Relaxed point defects in Ba2ThO4 (Pbca)

Each is one defect in a periodic cell, named by the atoms that it adds and removes. Nearby atoms may have rearranged, and its site needn't be the most stable one. Unless it was free, the lattice is the bulk crystal's, which may come from another functional.

One interstitial Ba atom (Ba33O64Th16, charge +2), loosely relaxed in r2SCAN:
113
Lattice="-12.8408 0 0 0 0 13.6144 -6.4204 12.8156 0" pbc="T T T"
Th -9.645 3.13 0.037
Th -6.444 6.35 0.027
O -5.099 1.87 0.306
O -11.45 8.28 0.287
O -17.417 11.422 0.26
O -10.858 11.532 0.254
O -11.026 5.033 0.369
O -4.592 5.03 0.388
O -5.019 8.172 0.462
O -11.579 1.924 0.563
Ba -15.532 12.343 1.921
Ba -13.186 3.802 1.959
Ba -6.493 9.812 2.027
Ba -3.13 0.196 2.1
Ba -6.499 3.343 2.082
Ba -16.013 6.615 2.059
Ba -9.609 6.682 2.051
Ba -12.831 9.678 2.106
O -2.801 3.057 2.196
O -13.365 6.431 2.168
O -9.118 9.425 2.208
O -15.523 9.596 2.184
O -13.021 12.461 2.214
O -9.184 2.831 2.3
O -7.034 6.097 2.258
O -6.826 12.678 2.296
Ba -11.274 1.53 3.187
O -12.201 3.538 4.432
O -16.59 12.4 4.391
O -3.803 6.261 4.535
O -5.934 2.916 4.57
O -10.025 6.422 4.62
O -12.284 9.33 4.591
O -6.098 9.61 4.632
O -10.032 12.479 4.593
Ba -6.258 0.134 4.71
Ba -3.341 3.394 4.7
Ba -12.695 6.549 4.724
Ba -6.427 6.665 4.699
Ba -16.201 9.688 4.729
Ba -9.689 9.698 4.738
Ba -9.425 3.798 4.75
Ba -6.607 12.355 4.935
O -1.82 1.777 6.263
O -14.254 11.424 6.318
O -8.357 1.899 6.38
O -14.237 4.978 6.391
O -7.754 5.084 6.418
O -14.706 8.215 6.432
O -8.242 8.207 6.509
O -11.621 1.198 6.712
Th -12.822 3.163 6.656
O -7.988 11.237 6.726
Th -16.073 12.8 6.664
Th -6.435 3.177 6.813
Th -3.214 6.355 6.777
Th -12.872 9.592 6.799
Th -3.257 0.003 6.856
Th -9.629 6.445 6.919
Th -6.43 9.504 6.963
O -10.96 4.534 7.135
O -17.477 10.972 7.085
O -5.109 1.333 7.206
O -4.571 4.5 7.173
O -5.048 7.704 7.215
O -11.485 7.777 7.28
O -11.115 11.039 7.269
O -9.285 0.242 8.925
Ba -9.612 2.954 8.894
Ba -3.051 3.026 8.866
O -13.223 3.296 8.941
Ba -12.917 6.121 8.866
Ba -6.45 6.11 8.938
Ba -16.02 9.377 8.866
Ba -9.544 9.478 8.886
Ba -13.017 12.604 8.856
Ba -6.43 12.652 8.904
O -2.602 0.32 9.03
O -7.029 3.405 9.03
O -15.525 6.537 9.015
O -13.476 9.887 9.018
O -9.029 6.645 9.102
O -6.883 9.87 9.152
O -5.898 0.2 11.305
O -3.772 3.437 11.313
O -12.257 6.634 11.298
O -16.59 9.802 11.324
O -10.125 9.893 11.336
O -12.255 0.334 11.392
O -10.145 3.339 11.416
O -5.917 6.586 11.414
Ba -12.745 9.432 11.437
Ba -12.761 3.012 11.489
Ba -6.39 2.967 11.489
Ba -9.652 6.145 11.532
Ba -3.31 6.177 11.484
Ba -16.095 12.576 11.463
Ba -9.673 12.636 11.463
Ba -6.361 9.345 11.555
O -14.659 7.779 13.103
O -1.855 1.36 13.224
O -14.258 4.63 13.204
O -8.254 7.751 13.249
O -8.289 1.256 13.299
O -7.802 4.49 13.262
O -14.224 10.967 13.261
O -7.712 10.967 13.276
Th -3.257 3.197 13.542
Th -12.814 6.468 13.496
Th -16.058 9.535 13.513
Th -12.752 12.777 13.535
Th -12.828 0.031 13.591
Th -9.599 9.636 13.56

One interstitial Ba atom (Ba33O64Th16, charge +1, atomic moments summing to 0.4 μB), relaxed in r2SCAN:
113
Lattice="-12.8408 0 0 0 0 13.6144 -6.4204 12.8156 0" pbc="T T T"
Th -9.65 3.112 0.069
O -17.391 11.403 0.185
O -5.109 1.868 0.29
O -4.613 5.049 0.265
O -11.454 8.27 0.296
O -10.844 11.545 0.317
O -11.014 5.022 0.379
O -5.011 8.153 0.434
O -11.573 1.883 0.611
Ba -15.595 12.384 1.924
Ba -13.242 3.767 2.025
Ba -9.593 6.668 2.047
Ba -6.48 9.782 2.036
Ba -3.064 0.253 2.124
Ba -6.442 3.358 2.089
Ba -16.055 6.522 2.052
Ba -12.848 9.666 2.115
O -2.962 3.313 2.157
O -7.006 6.086 2.244
O -13.398 6.436 2.182
O -9.104 9.39 2.21
O -15.533 9.614 2.187
O -13.076 12.453 2.225
O -6.791 12.453 2.222
O -9.136 2.865 2.301
Ba -11.343 1.546 3.231
O -16.591 12.388 4.385
O -12.007 3.794 4.466
O -3.833 6.262 4.532
O -5.925 2.868 4.579
O -9.952 6.514 4.629
O -12.259 9.38 4.594
O -6.107 9.529 4.618
O -9.973 12.526 4.623
Ba -6.241 0.111 4.707
Ba -3.313 3.316 4.717
Ba -9.38 3.843 4.707
Ba -12.65 6.535 4.708
Ba -6.443 6.691 4.696
Ba -16.224 9.686 4.71
Ba -9.665 9.68 4.741
Ba -6.754 12.417 4.903
O -14.251 11.427 6.314
O -8.372 1.909 6.37
O -14.23 4.981 6.366
O -7.726 5.104 6.436
O -14.713 8.213 6.409
O -1.867 1.807 6.49
O -11.634 1.21 6.632
Th -12.796 3.191 6.592
O -8.237 8.226 6.563
Th -16.084 12.799 6.629
Th -6.44 3.171 6.815
Th -3.218 6.348 6.753
Th -12.88 9.585 6.796
O -8.011 11.234 6.751
Th -9.615 6.449 6.936
Th -6.419 9.535 6.946
Th -9.7 12.807 6.918
O -17.447 10.965 7.096
O -5.139 1.318 7.235
O -4.564 4.485 7.169
O -10.955 4.562 7.191
O -5.045 7.711 7.203
O -11.479 7.782 7.279
O -11.134 11.028 7.286
Ba -3.007 3.032 8.838
Ba -16.029 9.359 8.847
O -9.304 0.241 8.906
Ba -9.638 2.943 8.898
O -13.167 3.294 8.913
Ba -12.903 6.107 8.857
Ba -6.448 6.116 8.92
Ba -9.521 9.498 8.907
Ba -13.038 12.587 8.868
Ba -6.436 12.694 8.877
O -7.057 3.403 9.024
O -15.516 6.51 8.991
O -13.493 9.879 9.012
O -2.618 0.269 9.088
O -9.024 6.672 9.115
O -6.857 9.887 9.144
O -5.925 0.189 11.321
O -3.777 3.421 11.284
O -12.258 6.592 11.31
O -16.55 9.762 11.317
O -12.248 0.353 11.373
O -10.146 3.319 11.434
O -5.923 6.607 11.388
Ba -12.768 9.396 11.431
O -10.175 9.905 11.356
Ba -12.749 3.023 11.485
Ba -6.403 2.96 11.481
Ba -9.654 6.122 11.528
Ba -3.314 6.189 11.469
Ba -6.336 9.355 11.542
Ba -16.087 12.557 11.455
Ba -9.69 12.643 11.506
O -14.647 7.756 13.101
O -14.258 4.62 13.197
O -8.273 7.753 13.232
O -7.729 10.963 13.202
O -8.295 1.239 13.299
O -1.842 1.368 13.305
O -7.816 4.485 13.254
O -14.199 10.94 13.257
Th -3.275 3.207 13.507
Th -12.809 6.439 13.521
Th -16.042 9.514 13.522
Th -6.46 6.354 13.61
Th -9.607 9.641 13.57
Th -19.233 12.814 13.583
Th -12.755 12.765 13.558

One interstitial Th atom (Ba32O64Th17, charge +4), loosely relaxed in r2SCAN:
113
Lattice="-12.8408 0 0 0 0 13.6144 -6.4204 12.8156 0" pbc="T T T"
Th -3.215 3.164 0.017
Th -19.202 12.786 0.028
Th -16.003 9.638 0.114
Th -12.855 12.781 0.054
O -11.06 4.966 0.34
O -4.614 5 0.313
O -5.054 1.775 0.442
O -5.021 8.3 0.415
O -11.016 11.468 0.482
O -11.334 1.779 0.635
O -17.063 11.744 0.7
Ba -12.603 9.151 1.813
Th -9.637 0.699 1.918
Ba -6.52 3.443 2.038
Ba -15.886 6.462 2.02
Ba -9.62 6.615 2.041
Ba -3.1 0.218 2.093
Ba -12.873 3.503 2.088
O -13.156 6.449 2.118
O -9.328 9.315 2.139
Ba -6.665 9.713 2.065
O -9.198 2.914 2.171
O -2.662 3.163 2.247
O -7.027 6.168 2.153
O -6.972 12.489 2.208
O -7.34 0.299 2.257
O -15.455 9.16 2.338
Ba -14.403 11.067 3.629
O -9.971 0.119 4.138
O -12.283 3.016 4.517
O -6.274 9.203 4.513
O -12.44 9.502 4.465
O -5.962 3.318 4.606
O -10.146 6.257 4.56
O -3.762 6.381 4.581
O -10.17 12.726 4.56
Ba -12.768 0.227 4.658
Ba -9.688 3.501 4.742
Ba -3.287 3.478 4.732
Ba -6.482 6.449 4.67
Ba -12.79 6.626 4.743
Ba -9.746 9.858 4.669
Ba -6.185 0.698 4.759
Ba -16.606 9.05 4.752
O -14.136 11.607 6.161
O -8.256 1.89 6.446
O -1.848 1.856 6.357
O -14.276 5.017 6.366
O -7.778 11.532 6.383
O -7.854 5.117 6.535
O -14.731 8.288 6.483
O -8.425 8.382 6.517
Th -9.631 0.009 6.645
Th -12.851 3.198 6.743
Th -3.201 0.029 6.806
Th -9.696 6.495 6.829
Th -6.528 9.638 6.773
Th -12.887 9.685 6.79
O -17.396 10.951 6.79
Th -6.467 3.327 6.92
Th -3.226 6.392 6.898
O -11.457 1.343 7.058
O -5.041 1.468 7.138
O -11.036 4.598 7.145
O -11.596 7.808 7.108
O -5.06 7.827 7.104
O -11.019 11.012 7.168
O -4.632 4.639 7.331
Ba -9.648 2.984 8.831
Ba -12.919 6.177 8.823
O -9.209 0.097 8.874
Ba -3.12 2.988 8.872
Ba -6.547 6.311 8.917
Ba -16.075 9.493 8.875
Ba -9.546 9.541 8.898
Ba -12.966 12.693 8.864
Ba -6.455 12.656 8.891
O -2.652 0.254 9.049
O -13.361 3.374 8.986
O -6.861 9.934 9.021
O -13.498 10.031 8.971
O -7.046 3.458 9.111
O -15.525 6.72 9.073
O -9.157 6.787 9.056
O -12.374 6.629 11.234
O -10.273 3.352 11.296
O -10.253 10.036 11.33
O -12.223 0.245 11.431
O -6.099 0.245 11.431
Ba -12.883 2.921 11.434
O -3.68 3.241 11.379
O -5.812 6.655 11.36
Ba -12.842 9.425 11.414
Ba -16.065 12.627 11.423
Ba -6.282 3.041 11.498
Ba -3.251 6.184 11.501
Ba -9.732 6.356 11.471
Ba -6.275 9.407 11.474
O -16.489 9.983 11.502
Ba -9.774 12.749 11.499
O -7.794 4.586 13.142
O -8.161 7.881 13.1
O -14.252 4.544 13.197
O -14.651 7.793 13.249
O -7.663 10.954 13.197
O -1.758 1.344 13.302
O -8.491 1.245 13.439
Th -9.651 3.316 13.416
Th -12.846 6.33 13.414
Th -9.591 9.677 13.478
Th -6.399 6.448 13.572
O -11.247 8.045 13.592
O -13.992 10.79 13.582

One interstitial Th atom (Ba32O64Th17, charge +3, atomic moments summing to 0.4 μB), relaxed in r2SCAN:
113
Lattice="-12.8408 0 0 0 0 13.6144 -6.4204 12.8156 0" pbc="T T T"
Th -3.213 3.153 0.041
O -13.99 10.802 0.048
Th -19.211 12.781 0.007
Th -16.006 9.643 0.139
Th -12.872 12.79 0.138
O -10.945 11.499 0.212
O -11.058 5.003 0.308
O -4.604 4.993 0.346
O -5.023 8.29 0.425
O -5.066 1.778 0.472
O -11.383 1.805 0.596
O -17.071 11.756 0.674
Ba -12.51 9.203 1.832
Th -9.703 0.743 1.939
Ba -15.874 6.473 2.03
Ba -9.63 6.612 2.044
Ba -3.13 0.128 2.058
Ba -6.591 3.404 2.053
Ba -12.857 3.539 2.092
O -13.157 6.398 2.132
O -9.371 9.365 2.115
Ba -6.674 9.707 2.067
O -9.306 2.99 2.163
O -2.627 3.144 2.248
O -7.05 6.174 2.164
O -6.973 12.45 2.188
O -7.48 0.538 2.267
O -15.464 9.172 2.34
Ba -14.325 11.105 3.563
O -10.057 0.179 4.151
O -12.335 3.026 4.537
O -6.216 9.197 4.499
O -12.472 9.341 4.538
O -3.556 0.062 4.595
Ba -12.844 0.264 4.643
O -5.922 3.291 4.588
O -10.169 6.228 4.557
O -3.724 6.383 4.58
Ba -6.079 0.638 4.724
Ba -3.247 3.423 4.727
Ba -6.442 6.447 4.664
Ba -12.805 6.622 4.742
Ba -9.802 9.912 4.652
Ba -9.723 3.477 4.755
Ba -16.538 9.089 4.764
O -14.126 11.592 6.127
O -8.27 1.877 6.437
O -14.271 5.019 6.399
O -7.746 11.54 6.428
O -1.839 1.887 6.455
O -7.838 5.111 6.518
O -8.439 8.399 6.453
O -14.744 8.274 6.562
Th -16.054 12.808 6.606
Th -3.172 0.042 6.85
Th -12.841 3.211 6.78
Th -9.684 6.498 6.814
Th -6.517 9.623 6.75
Th -12.895 9.668 6.805
O -17.379 10.925 6.799
Th -6.467 3.292 6.884
Th -3.238 6.374 6.896
O -11.452 1.341 7.056
O -5.076 7.801 7.102
O -11.023 11.023 7.101
O -5.035 1.453 7.158
O -11.016 4.601 7.165
O -11.573 7.812 7.168
O -4.641 4.615 7.317
Ba -9.637 2.961 8.825
Ba -12.946 6.198 8.83
Ba -9.529 9.54 8.848
O -9.218 0.083 8.852
Ba -3.125 3.001 8.889
Ba -6.52 6.265 8.919
Ba -16.076 9.48 8.88
Ba -6.431 12.635 8.897
Ba -12.993 12.702 8.862
O -13.366 3.405 9.014
O -9.105 6.795 9.031
O -6.828 9.909 9.006
O -13.498 10.045 8.995
O -2.633 0.245 9.08
O -7.029 3.407 9.092
O -15.568 6.682 9.085
O -12.405 6.662 11.24
O -10.283 3.424 11.269
O -10.217 9.944 11.269
O -12.187 0.262 11.425
Ba -12.886 2.928 11.447
O -3.702 3.232 11.402
Ba -9.757 6.374 11.445
O -5.801 6.629 11.373
Ba -12.828 9.474 11.446
Ba -16.032 12.608 11.431
O -6.185 0.231 11.48
Ba -6.306 3.012 11.51
Ba -3.244 6.173 11.524
Ba -6.253 9.366 11.461
O -16.473 9.975 11.514
Ba -9.835 12.744 11.521
O -7.79 4.572 13.148
O -8.15 7.849 13.094
O -14.253 4.548 13.209
O -7.621 10.919 13.163
O -1.789 1.315 13.279
O -14.671 7.8 13.252
O -8.523 1.273 13.42
Th -9.673 3.327 13.395
Th -12.858 6.36 13.427
Th -9.561 9.659 13.422
Th -6.395 6.425 13.588
O -11.237 8.051 13.579

O in place of one Ba atom (Ba31O65Th16, charge -2), loosely relaxed in r2SCAN:
112
Lattice="-12.8408 0 0 0 0 13.6144 -6.4204 12.8156 0" pbc="T T T"
Th -3.228 3.188 0.004
Th -6.43 6.41 0.028
Th -16.088 9.599 0.002
Th -12.862 6.358 0.068
O -11.469 1.841 0.285
O -5.091 1.851 0.344
O -17.457 11.449 0.348
O -10.942 5.11 0.404
O -4.568 5.062 0.43
O -11.479 8.244 0.392
O -10.995 11.451 0.351
O -5.119 8.291 0.469
O -0.571 0.005 2.021
Ba -9.61 0.25 1.98
Ba -6.507 3.372 2.095
Ba -9.575 6.644 2.109
Ba -16.02 6.664 2.12
Ba -12.954 9.772 2.098
Ba -3.143 0.153 2.159
Ba -12.972 2.928 2.236
O -9.115 2.996 2.201
O -7.007 6.085 2.233
O -15.565 9.412 2.238
O -9.061 9.487 2.234
Ba -6.468 10.072 2.182
O -13.366 12.61 2.193
O -2.739 2.868 2.252
O -13.438 6.373 2.256
O -10.418 0.677 4.504
O -5.848 9.244 4.53
O -15.765 12.432 4.458
O -5.937 2.954 4.579
O -12.351 3.601 4.601
O -3.767 6.136 4.58
O -10.112 6.254 4.583
O -12.374 9.46 4.571
O -10.288 12.501 4.573
Ba -6.49 0.149 4.724
Ba -9.712 3.41 4.688
Ba -3.332 3.421 4.714
Ba -12.751 6.387 4.719
Ba -6.404 6.578 4.699
Ba -16.109 9.732 4.742
Ba -9.754 9.773 4.739
O -7.81 5.018 6.427
O -14.733 8.226 6.428
O -8.219 8.168 6.379
O -8.314 1.848 6.501
O -1.998 1.954 6.507
O -14.242 5.051 6.534
O -8.09 11.183 6.606
O -14.268 11.415 6.573
Th -6.435 9.613 6.736
Th -9.725 0.037 6.809
Th -3.248 -0.001 6.753
Th -12.878 3.153 6.783
Th -6.456 3.177 6.83
Th -9.638 6.39 6.832
Th -3.244 6.385 6.829
Th -12.877 9.58 6.811
O -17.438 10.979 7.117
O -5.118 1.326 7.222
O -4.613 4.546 7.225
O -11.442 7.797 7.207
O -5.078 7.762 7.188
O -11.07 4.607 7.28
O -11.116 11.02 7.253
O -11.431 1.479 7.438
Ba -9.519 9.479 8.828
Ba -6.544 12.579 8.833
Ba -9.616 3.004 8.918
Ba -3.179 2.967 8.901
Ba -12.94 6.199 8.884
Ba -6.484 6.219 8.924
Ba -16.024 9.42 8.881
Ba -12.945 12.542 8.875
O -9.125 0.173 9.028
O -2.72 0.197 9.027
O -13.446 3.478 9.024
O -6.862 9.772 9.021
O -6.983 3.469 9.054
O -15.568 6.668 9.059
O -9.067 6.691 9.055
O -13.413 9.736 9.067
O -12.286 0.246 11.257
O -5.92 0.214 11.365
O -10.212 3.51 11.376
O -3.787 3.482 11.397
O -12.376 6.586 11.414
O -5.86 6.66 11.412
O -16.607 9.825 11.378
O -10.179 9.775 11.355
Ba -12.814 3.024 11.474
Ba -6.374 2.974 11.501
Ba -9.745 6.249 11.506
Ba -3.261 6.182 11.521
Ba -12.798 9.33 11.523
Ba -6.368 9.36 11.498
Ba -16.115 12.587 11.483
Ba -9.752 12.574 11.486
O -1.868 1.393 13.061
O -7.82 10.966 13.116
O -8.295 1.358 13.205
O -7.763 4.554 13.184
O -8.291 7.743 13.231
O -14.713 7.752 13.247
O -14.24 10.953 13.209
O -14.207 4.518 13.269
Th -0.038 0.006 13.479
Th -9.646 3.243 13.588
Th -9.632 9.607 13.605
Th -12.856 12.798 13.601

O in place of one Ba atom (Ba31O65Th16, charge -4), loosely relaxed in r2SCAN:
112
Lattice="-12.8408 0 0 0 0 13.6144 -6.4204 12.8156 0" pbc="T T T"
Th -9.675 3.181 0.03
Th -3.117 3.144 0.064
Th -6.411 6.311 0.058
Th -12.811 6.355 0.065
O -4.994 1.801 0.249
O -11.407 8.233 0.252
O -10.989 11.427 0.26
O -10.864 5.147 0.392
O -5.035 8.175 0.373
O -17.453 11.401 0.376
O -11.47 1.754 0.458
O -4.554 4.965 0.542
Ba -12.955 9.615 2.042
Ba -9.511 0.137 2.083
Ba -6.465 3.2 2.075
Ba -15.955 6.722 2.097
Ba -9.588 6.723 2.114
O -7.042 12.514 2.067
Ba -3.222 0.046 2.156
O -6.837 0.077 2.171
O -9.09 2.888 2.215
O -7.037 6.147 2.249
O -13.328 6.899 2.23
O -15.589 9.415 2.161
O -9.136 9.487 2.201
Ba -6.462 9.884 2.15
O -2.622 2.645 2.258
Ba -12.741 2.163 2.848
O -15.766 12.233 4.439
O -13.165 3.916 4.54
O -5.838 9.168 4.498
O -5.91 3.471 4.557
Ba -9.542 3.576 4.64
O -3.546 6.219 4.587
O -10.211 6.307 4.562
O -12.503 9.842 4.585
O -10.271 12.433 4.569
Ba -3.102 3.536 4.668
Ba -6.253 6.415 4.699
Ba -16.046 9.719 4.728
Ba -9.823 9.774 4.738
Ba -12.907 6.413 4.768
Ba -12.993 12.672 4.768
O -11.255 1.76 5.095
O -8.293 1.869 6.349
O -8.259 8.166 6.361
Th -9.94 0.206 6.506
O -1.929 1.909 6.455
O -7.812 5.054 6.467
O -14.676 8.215 6.483
O -8.134 11.138 6.598
Th -3.24 0.013 6.734
Th -12.741 3.018 6.653
Th -6.448 9.587 6.676
O -14.391 11.353 6.735
Th -6.424 3.19 6.776
O -14.327 5.008 6.82
Th -9.663 6.402 6.805
Th -3.218 6.418 6.924
Th -12.903 9.632 6.875
O -5.145 1.309 7.034
O -17.547 11.07 6.993
O -11.019 4.534 7.105
O -11.47 7.804 7.152
O -5.075 7.786 7.206
O -4.663 4.624 7.304
O -11.121 11.053 7.26
O -11.527 1.397 7.771
Ba -3.009 3.064 8.829
Ba -9.522 9.474 8.787
Ba -16.002 9.655 8.776
Ba -13.075 12.664 8.785
Ba -9.637 2.927 8.919
Ba -12.922 6.107 8.872
Ba -6.515 6.201 8.874
Ba -6.541 12.489 8.929
O -9.186 0.202 8.967
O -2.713 0.262 9.006
O -6.979 3.37 9.023
O -9.13 6.656 9.046
O -6.871 9.682 8.994
O -13.324 3.462 9.053
O -15.523 6.728 9.137
O -13.395 9.803 9.116
O -5.967 0.233 11.316
O -12.225 0.279 11.323
O -10.148 9.773 11.3
O -16.63 9.879 11.316
O -10.199 3.448 11.415
O -3.675 3.425 11.409
O -12.324 6.544 11.429
O -5.902 6.474 11.412
Ba -16.088 12.633 11.424
Ba -9.789 12.64 11.44
Ba -12.807 3.002 11.476
Ba -6.288 3.008 11.491
Ba -9.717 6.194 11.534
Ba -3.239 6.157 11.542
Ba -6.352 9.241 11.456
Ba -12.777 9.324 11.516
O -1.82 1.338 13.028
O -7.762 10.921 13
O -8.275 1.36 13.181
O -14.267 4.641 13.23
O -8.222 7.733 13.227
O -14.638 7.798 13.177
O -7.747 4.467 13.259
O -14.218 10.952 13.26
Th -16.08 9.604 13.543
Th -9.595 9.609 13.528
Th -6.436 12.764 13.494
Th -12.844 12.805 13.559

O in place of one Ba atom (Ba31O65Th16, charge -3, atomic moments summing to 0.9 μB), relaxed in r2SCAN:
112
Lattice="-12.8408 0 0 0 0 13.6144 -6.4204 12.8156 0" pbc="T T T"
Th -9.702 3.209 0.027
Th -6.427 6.341 0.039
Th -3.154 3.159 0.072
Th -12.84 6.377 0.058
O -5.018 1.811 0.333
O -11.447 8.256 0.276
O -10.996 11.44 0.271
O -10.901 5.165 0.359
O -5.075 8.213 0.38
O -17.453 11.44 0.361
O -11.519 1.795 0.453
O -4.578 4.981 0.512
O -7.069 12.558 2.026
Ba -3.239 0.065 2.148
Ba -9.573 0.206 2.123
Ba -6.516 3.274 2.084
Ba -15.989 6.699 2.087
Ba -9.58 6.676 2.106
Ba -12.982 9.639 2.066
Ba -6.471 9.939 2.139
O -9.114 3.016 2.223
O -7.025 6.113 2.241
O -13.36 6.827 2.242
O -15.612 9.38 2.169
O -9.119 9.49 2.205
O -13.298 12.778 2.183
O -2.599 2.727 2.293
Ba -12.828 2.204 2.758
O -10.791 1.056 4.482
O -5.878 9.182 4.495
O -15.645 12.152 4.452
O -5.896 3.132 4.57
O -3.679 6.176 4.56
O -10.144 6.317 4.591
O -12.433 9.804 4.582
O -10.252 12.497 4.592
Ba -9.7 3.494 4.683
Ba -3.299 3.462 4.684
O -12.382 3.765 4.699
Ba -12.786 6.386 4.727
Ba -6.356 6.515 4.698
Ba -16.099 9.642 4.701
Ba -9.777 9.777 4.735
Ba -12.929 12.752 4.74
O -8.312 1.846 6.442
O -1.97 1.981 6.449
O -7.818 5.025 6.444
O -14.68 8.204 6.438
O -8.225 8.161 6.372
Th -9.808 0.075 6.582
O -14.253 5.078 6.608
O -8.118 11.165 6.596
Th -6.447 9.605 6.693
O -14.326 11.394 6.74
Th -3.227 0.028 6.765
Th -6.455 3.171 6.798
Th -12.886 9.624 6.843
Th -12.87 3.197 6.857
Th -9.64 6.405 6.85
Th -3.24 6.409 6.851
O -17.488 11.009 7.019
O -11.436 7.831 7.14
O -5.098 1.354 7.213
O -4.638 4.58 7.222
O -5.072 7.783 7.167
O -11.133 11.082 7.288
O -11.057 4.632 7.368
O -11.475 1.485 7.461
Ba -16.021 9.543 8.819
Ba -9.5 9.509 8.808
Ba -13.049 12.621 8.825
Ba -9.614 2.909 8.921
Ba -3.194 2.99 8.906
Ba -6.48 6.203 8.885
Ba -12.96 6.279 8.894
Ba -6.466 12.546 8.872
O -9.233 0.159 8.971
O -2.643 0.246 9.019
O -6.971 3.416 9.049
O -6.835 9.765 8.995
O -13.483 3.532 9.077
O -15.598 6.695 9.079
O -9.05 6.749 9.061
O -13.402 9.676 9.092
O -5.969 0.231 11.338
O -12.229 0.322 11.286
O -10.159 9.799 11.313
O -16.642 9.875 11.327
O -10.217 3.444 11.405
O -3.744 3.421 11.44
O -5.888 6.523 11.406
O -12.345 6.576 11.415
Ba -12.832 3.049 11.496
Ba -6.35 3.001 11.531
Ba -9.724 6.201 11.512
Ba -3.25 6.153 11.535
Ba -6.372 9.264 11.456
Ba -12.778 9.359 11.536
Ba -16.092 12.624 11.46
Ba -9.78 12.623 11.455
O -1.838 1.362 13.045
O -7.783 10.937 13.011
O -8.283 1.389 13.212
O -7.796 4.519 13.227
O -14.297 4.648 13.216
O -8.253 7.736 13.226
O -14.672 7.798 13.177
O -14.235 10.959 13.235
Th -9.613 9.61 13.546
Th -6.447 12.779 13.463
Th -16.097 9.611 13.555
Th -12.862 12.807 13.588

O in place of one Th atom (Ba32O65Th15, charge -2), loosely relaxed in r2SCAN:
112
Lattice="-12.8408 0 0 0 0 13.6144 -6.4204 12.8156 0" pbc="T T T"
O -11.266 1.821 0.006
Th -3.259 3.259 0.038
Th -12.788 6.359 0.017
Th -6.395 6.472 0.027
Th -15.984 9.584 0.023
O -11.394 8.293 0.321
O -10.923 11.501 0.328
O -5.142 1.908 0.373
O -10.843 5.184 0.376
O -4.525 5.188 0.446
O -5.108 8.36 0.43
O -17.072 11.41 0.581
Ba -12.955 2.505 1.912
Ba -3.016 0.186 2.033
Ba -6.345 10.387 1.954
Ba -9.612 0.305 2.117
Ba -6.498 3.416 2.124
Ba -9.579 6.691 2.122
Ba -12.885 9.686 2.109
O -9.109 2.999 2.219
O -7.036 6.084 2.222
Ba -15.9 6.654 2.152
O -13.27 6.681 2.22
O -9.033 9.585 2.16
O -13.417 12.595 2.228
O -2.729 2.952 2.272
O -15.443 9.268 2.281
O -0.54 0.037 2.585
O -5.898 9.556 4.514
O -12.314 2.917 4.588
O -5.864 2.922 4.602
O -10.176 6.15 4.581
O -3.776 6.129 4.585
Ba -6.367 6.7 4.613
O -12.21 9.38 4.606
Ba -9.639 9.916 4.647
O -16.518 12.623 4.64
O -10.191 12.611 4.595
Ba -6.387 0.203 4.678
Ba -9.733 3.416 4.678
Ba -3.246 3.379 4.706
Ba -12.756 6.568 4.701
Ba -16.096 9.895 4.675
Ba -12.733 0.127 4.937
O -7.734 5.109 6.346
O -14.697 8.254 6.334
O -8.28 8.262 6.299
O -14.208 5.027 6.434
O -14.212 11.438 6.441
O -1.849 1.819 6.474
O -8.288 1.877 6.457
O -7.851 11.428 6.588
Th -3.29 0.017 6.839
Th -12.84 3.187 6.821
Th -6.433 3.232 6.82
Th -16.039 6.409 6.807
Th -9.609 6.41 6.8
Th -12.839 9.579 6.813
Th -6.419 9.574 6.758
Th -9.605 0.013 6.877
O -5.063 7.747 7.145
O -10.988 4.559 7.214
O -17.473 11.009 7.183
O -11.021 10.961 7.231
O -11.471 1.359 7.272
O -5.119 1.361 7.302
O -4.554 4.558 7.275
O -11.486 7.728 7.254
Ba -6.554 12.528 8.798
Ba -3.123 2.98 8.932
Ba -6.447 6.208 8.935
Ba -9.525 9.433 8.882
O -2.675 0.233 9.042
Ba -9.623 2.964 8.96
O -7.031 3.496 9.027
Ba -12.87 6.104 8.971
O -15.473 6.691 9.03
O -9.032 6.699 9.008
Ba -16.003 9.477 8.958
O -6.894 9.736 8.992
O -13.409 9.843 9.037
Ba -12.986 12.571 9.012
O -9.207 0.174 9.15
O -13.347 3.351 9.084
O -10.225 3.532 11.348
O -5.807 0.254 11.392
O -3.777 3.508 11.366
O -12.259 6.692 11.392
O -5.818 6.715 11.391
O -10.095 9.815 11.359
O -16.642 9.928 11.406
O -6.638 12.392 11.35
Ba -6.354 2.959 11.491
Ba -9.67 6.229 11.501
Ba -3.242 6.181 11.503
Ba -12.734 9.368 11.504
Ba -6.34 9.413 11.498
Ba -9.595 12.717 11.59
Ba -12.897 2.711 11.714
Ba -16.549 12.694 11.9
O -6.565 11.945 12.745
O -7.685 4.591 13.125
O -7.773 11.144 13.104
O -8.254 1.354 13.153
O -1.966 1.536 13.249
O -14.132 4.52 13.239
O -14.631 7.718 13.153
O -8.266 7.801 13.21
O -14.077 10.88 13.224
Th -9.586 3.269 13.556
Th -9.621 9.637 13.579
Th -12.847 12.801 13.607
